Relaxed structures from a DFT study of Si(CH3)(OCH(CH2N(CH3)2)(CH3)) adsorbed on Cu(111)

They can include metastable forms and reference structures, such as a clean host or a free molecule. Learned potentials proposed many of the starting structures, and made any amorphous part.

A slab (C6Cu64H15NOSi), relaxed in rev-vdW-DF2 with the first 32 atoms held:
88
Lattice="10.2041 0 0 -5.102 8.837 0 0 0 25" pbc="T T F"
Cu 1.276 0.736 6
Cu 3.826 0.736 6
Cu 6.378 0.736 6
Cu 8.929 0.736 6
Cu 0 2.946 6
Cu 2.551 2.946 6
Cu 5.102 2.946 6
Cu 7.653 2.946 6
Cu -1.276 5.155 6
Cu 1.275 5.155 6
Cu 3.826 5.155 6
Cu 6.378 5.155 6
Cu -2.551 7.364 6
Cu 0 7.364 6
Cu 2.551 7.364 6
Cu 5.102 7.364 6
Cu 0 0 8.083
Cu 2.551 0 8.083
Cu 5.102 0 8.083
Cu 7.653 0 8.083
Cu -1.276 2.209 8.083
Cu 1.275 2.209 8.083
Cu 3.826 2.209 8.083
Cu 6.378 2.209 8.083
Cu -2.551 4.418 8.083
Cu 0 4.418 8.083
Cu 2.551 4.418 8.083
Cu 5.102 4.418 8.083
Cu -3.827 6.628 8.083
Cu -1.276 6.628 8.083
Cu 1.276 6.628 8.083
Cu 3.826 6.628 8.083
Cu -0.028 1.49 10.137
Cu 2.531 1.484 10.146
Cu 5.062 1.496 10.128
Cu 7.614 1.495 10.149
Cu -1.314 3.706 10.136
Cu 3.8 3.7 10.136
Cu -2.587 5.916 10.143
Cu 5.069 5.913 10.149
Cu -3.858 8.115 10.149
Cu 1.236 8.122 10.143
Cu 3.796 8.118 10.144
Cu 1.241 3.722 10.176
Cu 6.335 3.705 10.152
Cu -0.015 5.9 10.187
Cu 2.495 5.895 10.189
Cu -1.314 8.13 10.155
Cu 1.23 0.75 12.198
Cu 6.341 0.761 12.191
Cu 8.891 0.76 12.209
Cu -0.063 2.955 12.168
Cu 2.513 2.965 12.159
Cu 5.07 3.007 12.237
Cu 7.609 2.979 12.206
Cu -1.336 5.18 12.185
Cu 3.802 5.189 12.202
Cu 6.339 5.194 12.228
Cu -2.596 7.389 12.224
Cu -0.048 7.396 12.19
Cu 2.521 7.401 12.181
Cu 5.062 7.392 12.223
Cu 3.789 0.739 12.291
Cu 1.238 5.168 12.454
H 1.876 2.672 14.128
Si 4.631 1.828 14.18
H 0.666 7.219 14.726
H 6.865 0.877 14.838
H -0.432 3.803 14.837
N 1.192 5.173 14.782
H -0.884 5.517 14.839
H 2.419 6.901 14.853
H 3.212 4.729 15.049
C 2.219 2.841 15.183
C -0.159 4.789 15.232
C 1.425 6.573 15.191
O 3.554 2.365 15.338
C 6.019 1.341 15.364
C 2.248 4.356 15.432
H 1.45 0.947 15.84
H 6.38 2.252 15.87
H 0.287 2.274 16.043
H 5.635 0.652 16.134
C 1.348 2.007 16.112
H -0.221 4.78 16.34
H 1.363 6.675 16.294
H 2.226 4.542 16.528
H 1.681 2.136 17.153

A slab (C6Cu64H15NOSi), relaxed in rev-vdW-DF2 with the first 32 atoms held:
88
Lattice="10.2041 0 0 -5.102 8.837 0 0 0 25" pbc="T T F"
Cu 1.276 0.736 6
Cu 3.826 0.736 6
Cu 6.378 0.736 6
Cu 8.929 0.736 6
Cu 0 2.946 6
Cu 2.551 2.946 6
Cu 5.102 2.946 6
Cu 7.653 2.946 6
Cu -1.276 5.155 6
Cu 1.275 5.155 6
Cu 3.826 5.155 6
Cu 6.378 5.155 6
Cu -2.551 7.364 6
Cu 0 7.364 6
Cu 2.551 7.364 6
Cu 5.102 7.364 6
Cu 0 0 8.083
Cu 2.551 0 8.083
Cu 5.102 0 8.083
Cu 7.653 0 8.083
Cu -1.276 2.209 8.083
Cu 1.275 2.209 8.083
Cu 3.826 2.209 8.083
Cu 6.378 2.209 8.083
Cu -2.551 4.418 8.083
Cu 0 4.418 8.083
Cu 2.551 4.418 8.083
Cu 5.102 4.418 8.083
Cu -3.827 6.628 8.083
Cu -1.276 6.628 8.083
Cu 1.276 6.628 8.083
Cu 3.826 6.628 8.083
Cu 2.521 1.498 10.141
Cu 5.067 1.494 10.142
Cu 1.243 3.702 10.142
Cu 3.794 3.712 10.147
Cu -2.585 5.913 10.143
Cu -0.026 5.913 10.147
Cu 2.52 5.911 10.145
Cu 5.062 5.912 10.133
Cu -3.867 8.118 10.147
Cu 1.251 8.116 10.139
Cu 3.793 8.127 10.144
Cu -0.035 1.487 10.156
Cu 7.624 1.503 10.195
Cu -1.328 3.689 10.185
Cu 6.362 3.687 10.182
Cu -1.308 8.122 10.153
Cu 6.304 0.749 12.185
Cu 1.267 0.768 12.195
Cu 3.782 0.763 12.223
Cu 8.91 0.803 12.219
Cu -0.017 2.991 12.193
Cu 2.514 2.975 12.222
Cu 5.042 2.969 12.199
Cu -1.31 5.19 12.193
Cu 1.226 5.172 12.221
Cu 3.784 5.174 12.222
Cu 6.336 5.181 12.184
Cu -2.583 7.391 12.217
Cu -0.055 7.386 12.226
Cu 2.455 7.368 12.216
Cu 5.11 7.368 12.219
Cu 7.603 2.971 12.423
Si 3.765 7.59 14.065
O 8.881 0.401 14.47
H 6.408 4.726 14.713
H -0.525 3.058 14.795
H -2.038 5.016 14.808
N 7.589 2.978 14.863
H 5.539 2.543 14.989
H 6.597 1.12 15.103
H 1.102 1.3 15.181
C 7.343 4.392 15.189
C 6.487 2.17 15.405
C -1.302 2.616 15.446
H 3.539 5.552 15.44
C 9.201 1.133 15.658
C 3.724 6.609 15.678
C 0.47 0.965 16.02
H 4.676 6.683 16.228
H -4.394 8.75 16.231
H 7.262 4.534 16.289
H 2.913 6.967 16.333
H -1.203 3.09 16.447
H 8.567 0.741 16.476
H 6.44 2.239 16.513
H 0.721 1.56 16.91

A slab (C6Cu64H15NOSi), relaxed in rev-vdW-DF2 with the first 32 atoms held:
88
Lattice="10.2041 0 0 -5.102 8.837 0 0 0 25" pbc="T T F"
Cu 1.276 0.736 6
Cu 3.826 0.736 6
Cu 6.378 0.736 6
Cu 8.929 0.736 6
Cu 0 2.946 6
Cu 2.551 2.946 6
Cu 5.102 2.946 6
Cu 7.653 2.946 6
Cu -1.276 5.155 6
Cu 1.275 5.155 6
Cu 3.826 5.155 6
Cu 6.378 5.155 6
Cu -2.551 7.364 6
Cu 0 7.364 6
Cu 2.551 7.364 6
Cu 5.102 7.364 6
Cu 0 0 8.083
Cu 2.551 0 8.083
Cu 5.102 0 8.083
Cu 7.653 0 8.083
Cu -1.276 2.209 8.083
Cu 1.275 2.209 8.083
Cu 3.826 2.209 8.083
Cu 6.378 2.209 8.083
Cu -2.551 4.418 8.083
Cu 0 4.418 8.083
Cu 2.551 4.418 8.083
Cu 5.102 4.418 8.083
Cu -3.827 6.628 8.083
Cu -1.276 6.628 8.083
Cu 1.276 6.628 8.083
Cu 3.826 6.628 8.083
Cu 5.072 1.492 10.138
Cu 7.621 1.492 10.132
Cu -1.314 3.704 10.136
Cu 1.243 3.709 10.141
Cu 3.795 3.702 10.146
Cu 6.343 3.706 10.146
Cu -2.588 5.915 10.133
Cu -0.034 5.917 10.142
Cu 5.073 5.914 10.147
Cu -1.307 8.108 10.141
Cu 3.791 8.117 10.145
Cu -0.015 1.476 10.181
Cu 2.494 1.486 10.177
Cu 2.518 5.917 10.154
Cu -3.843 8.142 10.208
Cu 1.225 8.115 10.166
Cu 3.797 0.772 12.142
Cu 6.344 0.769 12.207
Cu 8.87 0.757 12.186
Cu -0.044 2.988 12.165
Cu 2.512 2.995 12.193
Cu 5.064 2.982 12.205
Cu 7.606 2.965 12.196
Cu -1.328 5.168 12.184
Cu 1.242 5.183 12.225
Cu 3.788 5.181 12.222
Cu 6.328 5.176 12.222
Cu 2.512 7.391 12.229
Cu 5.047 7.384 12.201
Cu -2.598 7.352 12.254
Cu -0.013 7.384 12.286
Cu 1.237 0.771 12.467
H 3.784 0.85 14.064
Si -1.287 6.862 14.163
H -0.878 1.642 14.706
H 0.406 2.886 14.763
H -1.393 4.438 14.819
N 1.094 0.885 14.858
H 4.713 8.225 14.87
H -3.838 7.618 15.13
C 3.64 0.618 15.153
C 0.083 1.915 15.168
O -1.482 8.049 15.333
H 2.475 2.361 15.386
C -1.308 5.395 15.351
C -4.528 8.434 15.36
H 5.754 0.74 15.536
C 2.336 1.282 15.568
H 4.898 2.292 15.721
C 4.827 1.208 15.899
H -0.383 5.396 15.951
H -2.164 5.502 16.036
H -0.062 2.01 16.264
H -4.682 8.48 16.457
H 2.184 1.143 16.661
H 4.737 1.023 16.98

A slab (C6Cu64H15NOSi), relaxed in rev-vdW-DF2 with the first 32 atoms held:
88
Lattice="10.2041 0 0 -5.102 8.837 0 0 0 25" pbc="T T F"
Cu 1.276 0.736 6
Cu 3.826 0.736 6
Cu 6.378 0.736 6
Cu 8.929 0.736 6
Cu 0 2.946 6
Cu 2.551 2.946 6
Cu 5.102 2.946 6
Cu 7.653 2.946 6
Cu -1.276 5.155 6
Cu 1.275 5.155 6
Cu 3.826 5.155 6
Cu 6.378 5.155 6
Cu -2.551 7.364 6
Cu 0 7.364 6
Cu 2.551 7.364 6
Cu 5.102 7.364 6
Cu 0 0 8.083
Cu 2.551 0 8.083
Cu 5.102 0 8.083
Cu 7.653 0 8.083
Cu -1.276 2.209 8.083
Cu 1.275 2.209 8.083
Cu 3.826 2.209 8.083
Cu 6.378 2.209 8.083
Cu -2.551 4.418 8.083
Cu 0 4.418 8.083
Cu 2.551 4.418 8.083
Cu 5.102 4.418 8.083
Cu -3.827 6.628 8.083
Cu -1.276 6.628 8.083
Cu 1.276 6.628 8.083
Cu 3.826 6.628 8.083
Cu -0.032 1.487 10.135
Cu 2.519 1.491 10.131
Cu -1.306 3.701 10.139
Cu 1.243 3.704 10.15
Cu 6.343 3.702 10.144
Cu -2.585 5.916 10.139
Cu -3.856 8.133 10.149
Cu -1.304 8.122 10.148
Cu 1.242 8.12 10.148
Cu 3.787 8.119 10.141
Cu 5.066 1.496 10.152
Cu 7.621 1.496 10.153
Cu 3.786 3.72 10.183
Cu -0.021 5.902 10.167
Cu 2.526 5.895 10.203
Cu 5.053 5.906 10.167
Cu 3.798 0.748 12.229
Cu 1.238 0.772 12.231
Cu 6.333 0.759 12.225
Cu 8.868 0.752 12.219
Cu -0.118 2.942 12.192
Cu 2.561 2.929 12.203
Cu 5.077 2.968 12.213
Cu 7.592 2.97 12.224
Cu -1.334 5.184 12.205
Cu 6.352 5.181 12.189
Cu -2.589 7.396 12.205
Cu -0.044 7.397 12.215
Cu 2.505 7.41 12.206
Cu 5.068 7.418 12.173
Cu 1.231 5.198 12.259
Cu 3.813 5.201 12.382
Si 1.176 2.887 14.053
O 1.303 4.495 14.551
H 6.018 6.085 14.713
H 4.823 7.41 14.739
N 4.015 5.479 15.014
H 2.49 6.907 15.01
H 5.369 3.887 15.155
C 5.101 6.447 15.2
H 0.988 0.774 15.321
H 3.678 3.417 15.367
C 1.102 1.828 15.615
C 4.413 4.198 15.6
C 2.804 6.047 15.631
H 0.097 6.616 15.559
C 1.62 5.102 15.806
H 2.015 1.915 16.225
H 0.237 2.115 16.234
C 0.396 5.861 16.303
H 5.307 6.617 16.28
H -0.447 5.17 16.447
H 1.882 4.308 16.529
H 3.049 6.439 16.645
H 4.538 4.269 16.703
H 0.605 6.364 17.258

A slab (C6Cu64H15NOSi), relaxed in rev-vdW-DF2 with the first 32 atoms held:
88
Lattice="10.2041 0 0 -5.102 8.837 0 0 0 25" pbc="T T F"
Cu 1.276 0.736 6
Cu 3.826 0.736 6
Cu 6.378 0.736 6
Cu 8.929 0.736 6
Cu 0 2.946 6
Cu 2.551 2.946 6
Cu 5.102 2.946 6
Cu 7.653 2.946 6
Cu -1.276 5.155 6
Cu 1.275 5.155 6
Cu 3.826 5.155 6
Cu 6.378 5.155 6
Cu -2.551 7.364 6
Cu 0 7.364 6
Cu 2.551 7.364 6
Cu 5.102 7.364 6
Cu 0 0 8.083
Cu 2.551 0 8.083
Cu 5.102 0 8.083
Cu 7.653 0 8.083
Cu -1.276 2.209 8.083
Cu 1.275 2.209 8.083
Cu 3.826 2.209 8.083
Cu 6.378 2.209 8.083
Cu -2.551 4.418 8.083
Cu 0 4.418 8.083
Cu 2.551 4.418 8.083
Cu 5.102 4.418 8.083
Cu -3.827 6.628 8.083
Cu -1.276 6.628 8.083
Cu 1.276 6.628 8.083
Cu 3.826 6.628 8.083
Cu -0.032 1.496 10.148
Cu -1.309 3.7 10.136
Cu 3.792 3.696 10.138
Cu 6.345 3.699 10.149
Cu -2.586 5.912 10.139
Cu 5.067 5.912 10.144
Cu -3.862 8.127 10.14
Cu -1.31 8.123 10.132
Cu 1.247 8.123 10.123
Cu 3.796 8.125 10.145
Cu 2.53 1.484 10.157
Cu 5.066 1.48 10.155
Cu 7.607 1.489 10.162
Cu 1.236 3.727 10.189
Cu -0.015 5.912 10.19
Cu 2.495 5.901 10.193
Cu 1.222 0.762 12.221
Cu 8.895 0.764 12.228
Cu -0.057 2.967 12.202
Cu 2.518 2.963 12.185
Cu 5.062 2.973 12.194
Cu 7.612 2.972 12.216
Cu -1.335 5.168 12.17
Cu 3.803 5.172 12.19
Cu 6.332 5.178 12.217
Cu -2.615 7.389 12.18
Cu -0.029 7.431 12.169
Cu 2.529 7.404 12.192
Cu 5.063 7.387 12.212
Cu 6.366 0.744 12.258
Cu 3.745 0.751 12.295
Cu 1.228 5.19 12.469
H -1.035 6.447 14.002
Si 5.027 0.294 14.18
H 2.772 3.656 14.73
N 1.331 5.204 14.821
H 3.319 5.91 14.786
H 5.592 2.618 14.927
H 1.083 3.096 14.888
H 2.088 7.191 14.931
C -0.829 6.595 15.093
C 1.804 3.86 15.214
C 2.358 6.178 15.248
O -0.217 7.87 15.28
C 5.421 1.656 15.43
H -0.556 4.528 15.401
C 0.052 5.436 15.538
H -2.8 7.389 15.454
H -2.687 5.624 15.657
C -2.162 6.575 15.829
H 6.323 1.385 16.002
H 4.582 1.753 16.139
H 1.934 3.796 16.314
H 2.468 6.163 16.352
H 0.267 5.537 16.625
H -2.008 6.716 16.91
